Relaxed surfaces of ZrTa2C2 (Immm)

Miller indices refer to the conventional cell with roughly a = 3.2 Å, b = 4.4 Å, c = 10.0 Å. A slab's termination, or an adsorbate's site, needn't be the most stable one. Unless it was free, the lattice is the bulk crystal's, which may come from another functional.

A (103) slab (12 C, 12 Ta and 6 Zr atoms), relaxed in r2SCAN:
30
Lattice="4.3391 0 0 -2.1695 6.9457 0 0 0 26.8223" pbc="T T F"
C 0 0.038 7.537
C 2.17 2.321 7.513
Ta 0 2.17 7.726
Zr 2.17 4.64 7.707
Ta 2.17 0.207 7.788
Ta 0 0.015 9.823
C 2.17 0.067 9.945
C 2.17 4.75 9.941
Zr 2.17 2.403 9.984
Ta 0 4.853 10.027
Ta 2.17 4.674 12.105
C 0 4.773 12.232
Zr 2.17 0.151 12.255
C 2.17 2.491 12.291
Ta 0 2.606 12.381
Ta 2.17 2.402 14.441
C 0 2.518 14.532
C 2.17 0.236 14.591
Zr 0 4.857 14.567
Ta 0 0.334 14.717
Ta 2.17 0.155 16.795
Zr 0 2.605 16.839
C 0 0.258 16.881
C 0 4.941 16.878
Ta 2.17 4.993 16.999
Ta 0 4.801 19.035
Zr 0 0.369 19.115
Ta 2.17 2.838 19.097
C 0 2.687 19.309
C 2.17 4.97 19.285

A (011) slab (8 C, 8 Ta and 4 Zr atoms), relaxed in r2SCAN:
20
Lattice="3.2359 0 0 1.6179 5.4213 0 0 0 29.4377" pbc="T T F"
Ta 3.235 4.614 7.632
C 1.617 3.296 7.965
Zr 3.236 1.787 8.754
C 1.618 0.162 9.429
Ta 1.618 4.239 10.064
Ta 1.618 0.936 11.461
C 1.618 5.028 12.058
Zr 3.236 3.485 12.767
C 1.618 1.934 13.405
Ta 3.236 0.606 13.979
Ta 1.618 2.655 15.459
C 3.236 1.327 16.033
Zr 3.236 5.198 16.671
C 1.618 3.654 17.38
Ta 3.236 2.325 17.977
Ta 1.618 4.443 19.374
C 3.236 3.099 20.008
Zr 1.618 1.474 20.683
C 1.618 5.386 21.472
Ta 3.237 4.069 21.806

A (010) slab (12 C, 12 Ta and 6 Zr atoms), relaxed in r2SCAN:
30
Lattice="3.2359 0 0 0 9.9366 0 0 0 25.8477" pbc="T T F"
C 1.618 1.777 7.394
C 1.618 8.159 7.394
Ta 0 3.118 7.607
Ta 0 6.819 7.607
Zr 0 0 7.683
Ta 1.618 1.767 9.7
C 0 3.261 9.661
C 0 6.676 9.661
Ta 1.618 8.17 9.7
Zr 1.618 4.968 9.781
C 1.618 1.672 11.849
Ta 0 3.127 11.827
Ta 0 6.81 11.827
C 1.618 8.264 11.849
Zr 0 0 11.896
Ta 1.618 1.842 14.021
C 0 3.296 13.999
Zr 1.618 4.968 13.952
C 0 6.641 13.999
Ta 1.618 8.095 14.021
Zr 0 0 16.066
Ta 0 3.202 16.148
Ta 0 6.735 16.148
C 1.618 1.707 16.187
C 1.618 8.229 16.187
Ta 1.618 1.85 18.241
Zr 1.618 4.968 18.165
Ta 1.618 8.086 18.241
C 0 3.191 18.454
C 0 6.746 18.454

A (001) slab (12 C, 12 Ta and 6 Zr atoms), relaxed in r2SCAN:
30
Lattice="4.3391 0 0 0 6.4718 0 0 0 29.9048" pbc="T T F"
Zr 0 6.469 7.684
C 0 1.604 9.126
C 0 4.865 9.127
Ta 2.17 1.522 9.379
Ta 2.17 4.946 9.382
Ta 0 3.233 10.521
Ta 0 0 10.741
C 2.17 3.235 10.72
C 2.17 6.47 10.847
Zr 2.17 1.628 12.466
Zr 2.17 4.843 12.472
C 2.17 0.001 14.152
C 2.17 3.235 14.151
Ta 0 0 14.297
Ta 0 3.236 14.306
Ta 2.17 1.617 15.599
Ta 2.17 4.854 15.608
C 0 1.619 15.754
C 0 4.853 15.753
Zr 0 0.01 17.433
Zr 0 3.226 17.439
C 0 4.856 19.058
C 0 1.618 19.185
Ta 2.17 4.854 19.164
Ta 2.17 1.62 19.384
Ta 0 3.332 20.526
Ta 0 6.38 20.523
C 2.17 3.25 20.779
C 2.17 6.46 20.778
Zr 2.17 4.856 22.221

A (035) slab (18 C, 18 Ta and 9 Zr atoms), relaxed in r2SCAN with the first 20 atoms held:
45
Lattice="3.2359 0 0 1.6179 18.4344 0 0 0 26.8743" pbc="T T F"
Ta 1.618 7.867 11.188
C 1.618 3.746 11.504
Zr 3.236 18.247 11.683
C 3.236 14.314 11.862
Ta 3.236 10.194 12.178
Ta 3.236 2.573 12.358
C 1.618 16.887 12.673
Zr 1.618 12.954 12.852
C 1.618 9.021 13.031
Ta 1.618 4.9 13.347
Ta 3.236 15.714 13.527
C 3.236 11.593 13.843
Zr 3.236 7.66 14.022
C 3.236 3.727 14.201
Ta 1.618 18.041 14.517
Ta 1.618 10.42 14.697
C 1.618 6.299 15.012
Zr 1.618 2.366 15.191
C 3.236 16.868 15.37
Ta 3.236 12.747 15.686
Ta 1.618 13.005 7.591
C 3.236 11.782 8.197
Zr 3.236 15.531 8.29
Ta 3.236 7.698 8.751
C 1.618 14.305 9.214
Zr 1.618 10.439 9.275
C 1.618 6.485 9.377
Ta 1.618 2.373 9.952
Ta 3.236 13.097 10.085
C 3.236 9.042 10.312
Zr 3.236 5.178 10.478
C 3.235 1.184 10.566
Ta 1.618 15.47 11.031
Ta 3.236 5.187 15.873
C 3.236 1.012 16.304
Zr 1.618 15.45 16.397
C 1.618 11.583 16.561
Ta 1.618 7.536 16.777
Ta 3.236 18.246 16.921
C 3.236 14.152 17.496
C 3.236 6.364 17.638
Zr 3.236 10.171 17.577
Ta 1.618 12.937 18.111
C 1.618 8.854 18.691
Ta 3.236 7.653 19.161

A (013) slab (24 C, 24 Ta and 12 Zr atoms), relaxed in r2SCAN:
60
Lattice="6.4718 0 0 1.6179 8.1882 0 0 0 30.7968" pbc="T T F"
Zr 1.615 8.042 7.731
Ta 3.182 5.432 7.776
Ta 6.526 5.432 7.781
C 4.852 4.461 8.634
C 1.62 4.413 8.669
C 3.239 7.146 8.884
C 6.465 7.15 8.885
Ta 4.854 6.279 10.04
Zr 3.244 3.446 10.076
Zr 6.461 3.426 10.065
Ta 1.617 6.173 10.172
Ta 1.601 0.561 10.306
Ta 4.868 0.565 10.31
C 1.616 2.415 11.441
C 4.855 2.42 11.442
C 1.619 7.906 11.455
C 4.852 7.908 11.457
Ta 3.234 1.565 12.609
Ta 6.472 1.57 12.615
Zr 3.243 6.907 12.805
Zr 6.465 6.915 12.811
Ta 1.614 4.084 12.872
Ta 4.858 4.074 12.887
C 3.236 3.191 14.042
C 6.471 3.19 14.048
C 1.619 5.869 14.117
C 4.853 5.869 14.112
Ta 3.236 4.991 15.257
Ta 6.472 4.99 15.256
Zr 1.62 2.166 15.395
Zr 4.852 2.152 15.402
Ta 1.618 7.516 15.541
Ta 4.854 7.515 15.54
C 6.472 1.129 16.748
C 3.237 6.637 16.685
C 6.471 6.637 16.68
C 3.236 1.127 16.754
Ta 1.614 0.244 17.909
Ta 4.858 0.234 17.925
Zr 1.625 5.591 17.986
Zr 4.847 5.599 17.992
Ta 6.472 2.748 18.182
Ta 3.237 2.753 18.188
C 3.238 4.599 19.339
C 6.471 4.601 19.342
C 1.617 1.898 19.355
C 4.856 1.903 19.356
Ta 1.604 3.754 20.486
Ta 4.871 3.757 20.491
Ta 6.472 6.334 20.625
Zr 3.228 0.872 20.721
Zr 6.483 0.892 20.732
Ta 3.236 6.227 20.757
C 1.625 5.357 21.912
C 4.851 5.36 21.912
C 6.469 8.093 22.128
C 3.238 8.046 22.163
Ta 1.564 7.075 23.016
Ta 4.907 7.074 23.021
Zr 6.475 4.465 23.066

A (107) slab (16 C, 16 Ta and 8 Zr atoms), relaxed in r2SCAN:
40
Lattice="4.3391 0 0 -2.1695 12.3674 0 0 0 24.9168" pbc="T T F"
C 0 2.317 7.491
Ta 2.17 2.409 7.724
Zr 2.17 9.511 8.034
C 2.17 4.385 8.25
Ta 0 4.198 8.395
C 2.17 11.533 8.733
Ta 0 11.559 9.027
Zr 2.17 6.385 9.28
Ta 0 1.222 9.363
C 2.17 1.29 9.568
C 2.17 8.575 10.046
Ta 0 8.663 10.22
Zr 2.17 3.44 10.542
Ta 2.17 10.648 10.843
C 0 10.725 10.961
C 2.17 5.634 11.392
Ta 0 5.679 11.526
Zr 2.17 0.522 11.803
Ta 2.17 7.717 12.049
C 0 7.764 12.205
C 2.17 2.669 12.712
Ta 0 2.716 12.868
Zr 0 9.91 13.113
Ta 2.17 4.754 13.391
C 0 4.798 13.525
C 0 12.075 13.956
Ta 2.17 12.152 14.074
Zr 0 6.992 14.375
Ta 2.17 1.769 14.697
C 0 1.857 14.87
C 0 9.143 15.349
Zr 0 4.048 15.637
Ta 2.17 9.211 15.554
Ta 0 11.241 15.89
C 2.17 11.267 16.183
Ta 2.17 6.234 16.522
C 0 6.047 16.667
Zr 0 0.922 16.882
Ta 0 8.024 17.193
C 2.17 8.116 17.425

A (012) slab (14 C, 14 Ta and 7 Zr atoms), relaxed in r2SCAN with the first 14 atoms held:
35
Lattice="3.2359 0 0 0 13.1927 0 0 0 27.2933" pbc="T T F"
Ta 0 3.348 11.623
C 1.618 9.83 11.723
C 0 12.464 12.303
Ta 1.618 5.754 12.402
Zr 0 8.563 12.83
Ta 1.618 11.372 13.257
C 0 4.661 13.357
C 1.618 7.295 13.937
Ta 0 0.585 14.036
Zr 1.618 3.394 14.464
Ta 0 6.202 14.891
C 1.618 12.685 14.991
C 0 2.126 15.571
Ta 1.618 8.608 15.67
Ta 0 8.146 7.583
Zr 1.618 10.727 8.052
C 1.618 6.982 8.295
C 0 9.587 9.083
Ta 1.618 2.953 9.216
Zr 0 5.747 9.498
C 0 1.812 9.934
Ta 1.618 8.464 10.055
C 1.618 4.44 10.646
Ta 0 10.912 10.785
Zr 1.618 0.561 11.136
Zr 0 11.363 16.11
Ta 1.618 1.092 16.524
C 0 7.528 16.646
Ta 0 3.51 17.218
C 1.618 10.17 17.345
Zr 1.618 6.208 17.782
Ta 0 9.022 18.064
C 1.618 2.419 18.185
C 0 4.994 19.006
Ta 1.618 3.839 19.584

A (013) slab (12 C, 12 Ta and 6 Zr atoms), relaxed in r2SCAN with the first 13 atoms held:
30
Lattice="3.2359 0 0 1.6179 8.1882 0 0 0 30.6551" pbc="T T F"
Ta 3.236 1.548 12.624
Zr 3.236 6.898 12.766
Ta 1.618 4.061 12.907
C 3.236 3.18 14.061
C 1.618 5.877 14.103
Ta 3.236 4.997 15.257
Zr 1.618 2.159 15.398
Ta 1.618 7.51 15.54
C 3.236 1.138 16.736
C 3.236 6.629 16.693
Ta 1.618 0.258 17.889
Zr 1.618 5.608 18.031
Ta 3.236 2.771 18.173
Ta 3.236 5.425 7.72
Zr 1.618 8.072 7.675
C 1.618 4.435 8.633
C 3.236 7.138 8.893
Zr 3.236 3.405 10.055
Ta 1.618 6.231 10.07
Ta 1.618 0.58 10.304
C 1.618 2.42 11.439
C 1.618 7.898 11.457
C 1.618 1.909 19.326
C 3.236 4.584 19.374
Ta 1.618 3.771 20.514
Zr 3.236 0.857 20.692
Ta 3.236 6.278 20.707
C 1.618 5.416 21.867
C 3.236 8.095 22.148
Ta 1.618 7.092 22.953

A (015) slab (12 C, 12 Ta and 6 Zr atoms), relaxed in r2SCAN:
30
Lattice="3.2359 0 0 1.6179 11.9314 0 0 0 26.119" pbc="T T F"
Ta 1.618 9.181 7.699
C 1.618 11.056 8.4
Zr 1.618 3.82 8.721
C 3.236 8.379 8.679
Ta 3.236 1.041 9.278
Ta 3.236 10.47 9.717
C 3.236 3.16 10.046
Zr 1.618 7.685 10.293
C 1.618 0.503 10.591
Ta 3.236 5.05 11.178
Ta 1.618 2.536 11.378
C 3.236 7.054 11.893
Zr 1.618 11.819 12.18
C 1.618 4.432 12.474
Ta 3.236 9.002 12.872
Ta 1.618 6.489 13.247
C 3.236 11.059 13.645
Zr 3.236 3.672 13.939
C 1.618 8.437 14.226
Ta 1.618 1.024 14.741
Ta 1.618 10.441 14.941
C 1.618 3.057 15.527
Zr 3.236 7.806 15.826
C 3.236 0.4 16.073
Ta 1.618 5.021 16.402
Ta 3.236 2.518 16.841
C 1.618 7.112 17.44
Zr 3.236 11.671 17.398
C 3.236 4.435 17.719
Ta 3.236 6.31 18.42

A (125) slab (16 C, 16 Ta and 8 Zr atoms), relaxed in r2SCAN:
40
Lattice="7.2767 0 0 -3.0232 7.1813 0 0 0 25.8848" pbc="T T F"
Ta 4.63 1.938 7.684
C 6.605 1.375 7.875
Zr 1.589 0.904 8.363
C 3.903 0.336 8.708
Ta 2.558 3.898 8.908
C 4.576 3.432 9.081
Ta 2.924 7.068 9.208
Zr -0.512 2.879 9.622
C 1.761 2.355 10.056
Ta 0.387 5.98 10.171
Ta 3.867 1.756 10.49
C 2.432 5.382 10.454
Zr 4.65 4.87 10.91
C -0.396 4.367 11.406
Ta 1.188 0.784 11.485
Ta 1.672 3.739 11.719
C 3.253 0.194 11.812
Zr 2.479 6.85 12.294
C -2.558 6.352 12.733
Ta -0.98 2.813 12.837
Ta -0.497 5.755 13.048
C 1.081 2.217 13.152
Zr 3.32 1.718 13.591
C 5.57 1.193 14.073
Ta 4.127 4.829 14.166
Ta 0.358 0.603 14.4
C -1.081 4.201 14.479
Zr 1.149 3.698 14.975
C 3.367 3.187 15.431
Ta 1.932 6.812 15.395
Ta 5.413 2.589 15.714
C 4.038 6.213 15.829
Zr -0.965 5.689 16.263
Ta 2.876 1.5 16.677
C 1.224 5.136 16.804
Ta 3.242 4.67 16.977
C 4.919 1.051 17.177
Zr -0.042 0.482 17.522
C 2.218 0.012 18.009
Ta 1.169 6.631 18.2

A (035) slab (18 C, 18 Ta and 9 Zr atoms), relaxed in r2SCAN:
45
Lattice="3.2359 0 0 1.6179 18.4344 0 0 0 25.7049" pbc="T T F"
Ta 1.618 13.002 7.621
C 1.618 0.924 8.231
C 3.236 11.785 8.22
Zr 3.236 15.641 8.277
Ta 3.236 7.672 8.751
Ta 1.618 18.394 8.935
C 1.618 14.323 9.201
Zr 1.618 10.449 9.28
C 1.618 6.473 9.382
Ta 1.618 2.297 9.823
Ta 3.236 13.118 10.101
C 3.236 9.026 10.292
Zr 3.236 5.164 10.508
C 3.236 1.168 10.701
Ta 1.618 15.507 11.02
Ta 1.618 7.852 11.191
C 1.618 3.718 11.483
Zr 3.236 18.266 11.796
C 3.236 14.325 11.888
Ta 3.236 10.206 12.127
Ta 3.236 2.574 12.369
C 1.618 16.866 12.713
Zr 1.618 12.954 12.852
C 1.618 9.041 12.991
Ta 1.618 4.899 13.336
Ta 3.236 15.702 13.578
C 3.236 11.582 13.817
Zr 3.236 7.641 13.909
C 3.236 3.755 14.222
Ta 1.618 18.056 14.514
Ta 1.618 10.4 14.685
C 1.618 6.305 15.004
Zr 1.618 2.309 15.197
C 3.236 16.881 15.413
Ta 3.236 12.79 15.604
Ta 3.236 5.176 15.882
C 3.236 1 16.323
Zr 1.618 15.458 16.425
C 1.618 11.584 16.504
Ta 1.618 7.513 16.77
Ta 3.236 18.235 16.953
Zr 3.236 10.266 17.428
C 3.236 6.549 17.473
C 3.236 14.122 17.485
Ta 1.618 12.905 18.083
